Relaxed surfaces of AgPbRu2O7 (Imma)

Miller indices refer to the conventional cell with roughly a = 7.3 Å, b = 7.2 Å, c = 10.2 Å. A slab's termination, or an adsorbate's site, needn't be the most stable one. Unless it was free, the lattice is the bulk crystal's, which may come from another functional.

A (101) slab (8 Ag, 56 O, 8 Pb and 16 Ru atoms, net moment 0.1 μB), relaxed in r2SCAN with the first 32 atoms held:
88
Lattice="7.1971 0 0 -0.089 12.4211 0 0 0 26.251" pbc="T T F"
O 1.747 1.054 11.373
O 5.301 7.265 11.373
Ag 1.89 3.05 12.001
Ru 5.475 3.041 11.999
Ag 3.647 6.134 11.992
Pb 0.048 6.163 12.01
Ru 1.832 9.252 11.999
Ag 5.444 9.261 12.001
Ag 0.004 12.344 11.992
Pb 3.602 12.373 12.01
O 1.97 5.049 12.656
O 5.524 11.259 12.656
O 4.068 2.182 13.05
O 0.425 8.392 13.05
O 6.821 2.269 13.126
O 5.517 4.654 13.068
O 3.178 8.479 13.126
O 1.874 10.865 13.068
O 3.384 0.114 14.497
O 6.938 6.324 14.497
O 0.525 0.139 14.57
O 1.918 2.587 14.592
O 4.079 6.35 14.57
O 5.472 8.798 14.592
Ru 0.117 1.985 14.958
Ru 3.716 1.985 14.961
Pb 1.875 5.088 14.967
Ru 5.489 5.093 14.955
Ru 0.073 8.195 14.961
Ru 3.671 8.196 14.958
Ru 1.846 11.303 14.955
Pb 5.43 11.299 14.967
O 6.73 10.604 7.202
O 4.125 2.262 8.593
O 0.469 8.432 8.587
O 1.859 10.876 8.633
O 6.891 2.247 8.69
O 5.485 4.658 8.661
O 3.232 8.489 8.697
Ru 0.002 10.305 8.849
O 3.233 5.944 8.961
Pb 1.791 0.981 9.06
Ru 5.477 1.044 9.133
O 1.867 3.548 9.123
Ru 0.017 4.082 9.138
Ru 3.712 4.062 9.081
Ru 1.801 7.256 9.126
Pb 5.36 7.283 9.058
Ru 3.558 10.296 9.169
O 5.411 9.719 9.361
O 3.996 12.157 9.438
O 6.831 12.182 9.372
O 0.427 5.949 9.491
O 5.409 1.406 10.947
O 4.019 3.868 10.897
O 0.534 9.972 10.884
O 6.877 3.932 10.958
O 1.853 7.539 10.964
O 3.292 10.132 10.994
O 5.505 1.397 15.33
O 6.944 3.863 15.34
O 1.876 7.574 15.343
O 4.07 3.86 15.433
O 0.439 10.043 15.412
O 3.293 10.067 15.372
O 0.574 1.709 16.774
O 3.298 1.8 16.809
O 6.841 7.943 16.795
O 1.765 11.727 16.829
O 5.615 5.445 16.944
O 4.077 8.064 16.914
O 1.711 5.051 17.311
O 5.431 11.2 17.476
Ru 5.264 7.022 17.846
Pb 0.247 10.262 17.824
Ag 0.092 3.871 17.941
Pb 3.687 3.878 17.934
Ag 1.814 7.075 17.951
Ag 3.592 10.278 17.978
Ag 5.536 0.835 18.054
Ru 1.906 0.938 18.051
O 5.559 2.862 18.49
O 1.925 9.09 18.485
O 3.861 6.168 18.662
O 3.295 0.151 18.787
O 0.544 0.154 18.918
O 1.916 2.555 18.91
O 6.159 7.594 19.17

A (101) slab (8 Ag, 56 O, 8 Pb and 16 Ru atoms), relaxed in r2SCAN with the first 38 atoms held:
88
Lattice="7.1971 0 0 -0.089 12.4211 0 0 0 24.8797" pbc="T T F"
O 1.747 1.054 10.002
O 5.301 7.265 10.002
Ag 1.89 3.05 10.63
Ru 5.475 3.041 10.627
Ag 3.647 6.134 10.621
Pb 0.048 6.163 10.639
Ru 1.832 9.252 10.627
Ag 5.444 9.261 10.63
Ag 0.004 12.344 10.621
Pb 3.602 12.373 10.639
O 1.97 5.049 11.285
O 5.524 11.259 11.285
O 4.068 2.182 11.679
O 5.517 4.654 11.697
O 0.425 8.392 11.679
O 1.874 10.865 11.697
O 6.821 2.269 11.754
O 3.178 8.479 11.754
O 3.384 0.114 13.126
O 6.938 6.324 13.126
O 0.525 0.139 13.199
O 1.918 2.587 13.221
O 4.079 6.35 13.199
O 5.472 8.798 13.221
Ru 0.117 1.985 13.586
Ru 3.716 1.985 13.59
Pb 1.875 5.088 13.596
Ru 5.489 5.093 13.584
Ru 0.073 8.195 13.59
Ru 3.671 8.196 13.586
Ru 1.846 11.303 13.584
Pb 5.43 11.299 13.596
O 5.516 1.377 13.967
O 4.084 3.835 14.015
O 6.946 3.86 14
O 1.873 7.588 13.967
O 0.441 10.046 14.015
O 3.303 10.071 14
O 4.091 2.261 7.19
O 0.448 8.472 7.19
O 6.876 2.271 7.298
O 5.471 4.673 7.285
O 3.233 8.482 7.298
O 1.828 10.884 7.285
O 3.211 5.937 7.538
O 6.765 12.147 7.538
Pb 1.801 1.027 7.691
Ru 5.448 1.054 7.729
Ru 3.7 4.069 7.713
Pb 5.355 7.238 7.691
Ru 1.805 7.264 7.729
Ru 0.057 10.279 7.713
O 1.854 3.539 7.769
Ru 0.005 4.086 7.768
O 5.408 9.75 7.769
Ru 3.559 10.296 7.768
O 0.414 5.96 8.096
O 3.968 12.17 8.096
O 5.414 1.405 9.548
O 4.013 3.866 9.521
O 1.771 7.615 9.548
O 0.37 10.077 9.521
O 6.867 3.943 9.585
O 3.224 10.154 9.585
O 0.581 1.714 15.407
O 3.32 1.833 15.441
O 5.41 5.508 15.437
O 4.135 7.924 15.407
O 6.874 8.044 15.441
O 1.767 11.719 15.437
O 1.932 5.065 16.015
O 5.487 11.276 16.014
Pb 3.831 3.975 16.455
Pb 0.188 10.186 16.455
Ag 5.567 0.909 16.631
Ag 0.16 4.028 16.614
Ag 1.924 7.119 16.63
Ag 3.714 10.239 16.614
Ru 1.912 0.947 16.698
Ru 5.466 7.158 16.698
O 5.619 2.96 17.087
O 1.977 9.17 17.085
O 3.312 0.151 17.376
O 6.866 6.362 17.376
O 0.565 0.134 17.541
O 1.922 2.523 17.539
O 4.118 6.346 17.542
O 5.477 8.734 17.538

A (112) slab (8 Ag, 56 O, 8 Pb and 16 Ru atoms, net moment 0.9 μB), relaxed in r2SCAN with the first 36 atoms held:
88
Lattice="7.1971 0 0 -0.1229 10.2102 0 0 0 28.8145" pbc="T T F"
O 3.261 3.717 11.549
O 0.402 3.695 11.623
O 3.945 6.241 11.568
O 6.699 6.268 11.68
O 1.847 8.806 12.908
O 1.781 1.721 12.998
O 5.393 4.259 12.967
Ru -0.006 4.975 13.009
Ru 3.593 4.973 13.012
O 5.394 8.245 13.016
Pb -0.075 10.088 13.027
Ag 3.524 10.075 12.995
O 5.301 1.145 13.146
O 1.795 5.678 13.06
O 0.417 3.683 14.406
O 3.2 3.704 14.408
O 3.961 6.235 14.43
O 6.823 6.264 14.433
Ru 1.832 2.402 14.807
Ag 5.444 2.408 14.814
Pb 1.753 7.499 14.814
Ru 5.366 7.51 14.807
O 6.815 8.779 15.147
O 0.425 1.093 15.166
O 3.956 8.757 15.222
O 3.178 1.12 15.278
O 5.524 3.658 16.506
O 1.874 3.097 16.614
Ag 0.004 4.927 16.594
Pb 3.602 4.94 16.625
O 5.335 6.783 16.597
O 1.75 9.321 16.565
Ru -0.05 10.035 16.61
Ru 3.548 10.037 16.607
O 5.472 0.529 16.658
O 1.658 6.207 16.744
O 6.087 6.953 6.441
O 1.841 3.268 6.48
O 3.649 6.313 7.562
Pb 1.658 7.637 7.609
Ag 5.495 2.314 7.671
Ru 5.125 7.481 7.733
Ru 1.822 2.215 7.805
O 3.88 8.863 7.776
O 0.332 1.182 7.861
O 3.337 1.227 7.883
O 6.563 8.771 8.186
O 1.72 9.424 9.223
O 1.844 3.232 9.349
O 5.264 3.803 9.27
Ag 7.104 4.95 9.405
O 1.593 6.316 9.442
O 5.367 6.71 9.393
Ru 7.075 10.042 9.432
Ru 3.551 10.085 9.374
O 5.434 0.616 9.484
Pb 3.551 5.167 9.553
O 3.248 1.193 10.744
O 3.963 8.741 10.652
O 0.426 1.17 10.794
O 6.746 8.887 10.901
Ru 1.802 2.43 11.223
Pb 5.382 2.471 11.222
Ag 1.739 7.547 11.211
Ru 5.392 7.546 11.239
O 3.414 1.179 17.92
O 3.844 8.712 17.912
O 0.431 1.057 18.043
O 6.738 8.795 18.032
Pb 5.471 2.315 18.384
Ag 1.804 7.513 18.413
Ru 1.911 2.224 18.502
Ru 5.281 7.652 18.515
O 3.385 3.485 18.905
O 0.429 3.309 19.013
O 3.847 6.334 18.99
O 6.678 6.639 19.363
O 5.542 4.334 19.659
Ru 0.152 5.025 19.681
O 1.945 8.78 20.025
O 5.332 1.047 20.112
O 2.094 1.404 20.119
Ru 3.748 4.861 20.123
Ag 3.552 10.025 20.138
O 1.839 5.259 20.25
O 5.099 8.498 20.157
Pb -0.021 9.947 20.163
O 3.967 4.769 21.777

A (100) slab (12 Ag, 84 O, 12 Pb and 24 Ru atoms), relaxed in r2SCAN:
132
Lattice="10.1542 0 0 0 14.3112 0 0 0 26.2178" pbc="T T F"
O 8.18 6.374 6.622
O 8.18 13.53 6.622
O 8.814 3.84 7.535
O 8.814 10.996 7.535
Pb 7.533 1.692 7.589
Pb 7.533 8.848 7.589
Ru 7.689 5.222 7.802
Ru 7.689 12.377 7.802
O 6.229 4.019 7.937
O 6.229 11.175 7.937
O 6.225 6.73 8.114
O 6.225 13.885 8.114
O 9.04 1.622 9.257
Ag 0.119 3.431 9.277
O 9.04 8.777 9.257
Ag 0.119 10.587 9.277
O 5.869 1.795 9.406
Ag 0.128 7.063 9.433
O 5.869 8.951 9.406
Ag 0.127 14.218 9.434
O 1.157 5.249 9.507
O 8.327 5.565 9.463
O 1.157 12.404 9.507
O 8.327 12.721 9.463
O 1.763 1.777 9.642
Ru 5.188 3.636 9.562
O 4.41 5.366 9.631
Ru 5.214 7.097 9.597
O 1.762 8.933 9.642
Ru 5.188 10.791 9.562
O 4.41 12.521 9.631
Ru 5.214 14.252 9.597
O 3.761 0.354 10.786
O 3.793 3.222 10.785
O 6.511 3.921 10.797
O 3.761 7.51 10.786
O 3.793 10.378 10.786
O 6.511 11.077 10.797
O 6.414 6.855 10.972
O 6.414 14.01 10.972
Ru 2.526 1.765 11.232
Pb 2.52 5.336 11.2
Ru 2.526 8.921 11.232
Pb 2.52 12.492 11.2
Pb 7.728 1.787 11.29
Pb 7.728 8.943 11.29
Ru 7.683 5.383 11.363
Ru 7.683 12.539 11.363
O 1.357 0.288 11.719
O 1.369 3.268 11.725
O 8.91 3.967 11.729
O 1.357 7.444 11.719
O 1.369 10.424 11.725
O 8.91 11.123 11.729
O 8.897 6.779 11.776
O 8.897 13.935 11.776
Ag 5.013 0.019 13.114
O 3.123 1.789 13.109
O 6.208 1.789 13.109
O 9.523 1.789 13.109
Ru 0.071 3.595 13.095
Ag 5.013 3.559 13.104
O 0.822 5.367 13.109
O 3.829 5.367 13.109
O 6.874 5.367 13.109
Ru 0.071 7.139 13.123
Ag 5.013 7.174 13.114
O 3.123 8.944 13.109
O 6.208 8.944 13.109
O 9.523 8.944 13.109
Ag 5.013 10.715 13.104
Ru 0.071 10.75 13.095
O 0.822 12.522 13.109
O 3.829 12.522 13.109
O 6.874 12.522 13.109
Ru 0.071 14.294 13.123
O 8.897 3.954 14.442
O 8.897 11.11 14.442
O 1.369 0.31 14.493
O 1.357 3.29 14.499
O 8.91 6.766 14.488
O 1.369 7.465 14.493
O 1.357 10.446 14.499
O 8.91 13.922 14.488
Pb 7.728 1.791 14.928
Ru 7.683 5.35 14.855
Pb 7.728 8.946 14.928
Ru 7.683 12.506 14.855
Ru 2.526 1.813 14.986
Pb 2.52 5.397 15.018
Ru 2.526 8.968 14.986
Pb 2.52 12.553 15.018
O 6.414 3.879 15.245
O 6.414 11.034 15.245
O 3.793 0.356 15.432
O 3.761 3.224 15.432
O 6.511 6.812 15.421
O 3.793 7.511 15.432
O 3.761 10.379 15.432
O 6.511 13.968 15.421
O 1.762 1.801 16.576
Ru 5.214 3.637 16.621
O 4.41 5.368 16.587
O 1.763 8.956 16.576
Ru 5.214 10.792 16.621
O 4.41 12.523 16.587
O 1.157 5.485 16.711
Ru 5.188 7.098 16.656
O 1.157 12.64 16.711
Ru 5.188 14.253 16.656
O 5.869 1.783 16.812
Ag 0.128 3.671 16.784
O 8.327 5.168 16.755
O 5.869 8.938 16.812
Ag 0.127 10.826 16.784
O 8.327 12.324 16.755
Ag 0.119 0.147 16.94
Ag 0.119 7.302 16.941
O 9.04 1.956 16.961
O 9.04 9.112 16.961
O 6.225 4.003 18.104
O 6.225 11.159 18.104
O 6.229 6.714 18.28
O 6.229 13.87 18.28
Ru 7.689 5.512 18.416
Ru 7.689 12.667 18.416
Pb 7.533 1.886 18.629
Pb 7.533 9.042 18.629
O 8.814 6.893 18.683
O 8.814 14.049 18.682
O 8.18 4.359 19.596
O 8.18 11.515 19.596

A (011) slab (8 Ag, 56 O, 8 Pb and 16 Ru atoms), relaxed in r2SCAN with the first 36 atoms held:
88
Lattice="7.1971 0 0 -0.1568 12.5621 0 0 0 24.6836" pbc="T T F"
O 1.716 3.614 10.736
O 0.268 6.04 10.724
O 5.236 9.895 10.736
O 3.789 12.321 10.724
O 3.022 5.998 10.832
O 6.542 12.279 10.832
Ag 1.767 1.039 11.189
Ru 5.352 1.038 11.18
Ru 3.514 4.177 11.18
Ru 7.113 4.174 11.181
Ru 1.675 7.319 11.18
Ag 5.287 7.32 11.189
Ru 3.436 10.455 11.181
Ru 7.034 10.458 11.18
O 3.937 2.317 11.585
O 6.72 2.333 11.599
O 5.315 4.724 11.624
O 0.26 8.598 11.585
O 3.043 8.614 11.599
O 1.638 11.005 11.624
O 5.394 0.573 13.059
O 0.285 4.396 13.067
O 3.146 4.418 13.085
O 1.717 6.854 13.059
O 3.805 10.677 13.067
O 6.667 10.699 13.085
O 1.847 1.094 13.292
O 5.367 7.375 13.292
Ag 3.524 2.084 14.091
Pb 7.122 2.077 14.124
Ru 1.689 5.224 14.106
Pb 5.273 5.212 14.106
Pb 3.446 8.358 14.124
Ag 7.044 8.365 14.091
Pb 1.596 11.493 14.106
Ru 5.209 11.505 14.106
O 3.881 2.237 7.28
O 6.659 2.309 7.291
O 5.254 4.711 7.269
O 0.204 8.519 7.28
O 2.982 8.59 7.291
O 1.577 10.992 7.269
O 1.683 5.4 7.616
O 5.203 11.681 7.616
Ru 5.315 3.144 8.085
Ru 1.638 9.425 8.085
Ag 7.194 0.031 8.176
Ag 3.517 6.312 8.176
Pb 1.77 3.217 8.301
Pb 5.29 9.498 8.301
Pb 3.659 0.083 8.397
Pb -0.018 6.364 8.397
O 1.761 0.9 9.052
O 5.282 7.181 9.052
O 5.254 1.513 9.34
O 3.888 3.886 9.325
O 6.768 4.009 9.272
O 1.577 7.794 9.34
O 0.211 10.167 9.325
O 3.091 10.29 9.272
O 5.179 3.052 14.863
O 1.502 9.333 14.863
O 3.16 6.075 15.131
O 6.68 12.356 15.131
O 1.666 3.571 15.18
O 0.237 6.046 15.19
O 5.187 9.852 15.18
O 3.757 12.327 15.19
O 0.338 1.854 16.709
O 5.289 5.732 16.744
O 3.859 8.135 16.709
O 1.612 12.013 16.744
Ru 1.733 3.175 17.001
Ru -0.071 6.241 17.014
Ru 3.437 6.225 16.986
Ru 5.253 9.456 17.001
Ru 3.449 12.522 17.014
Ru 6.958 12.506 16.986
Ag 5.28 3.067 17.115
Ag 1.603 9.348 17.115
O 3.057 1.794 17.336
O 6.578 8.075 17.336
O 5.39 0.53 17.453
O 0.337 4.415 17.498
O 3.098 4.42 17.455
O 1.713 6.811 17.453
O 3.857 10.697 17.498
O 6.618 10.701 17.455
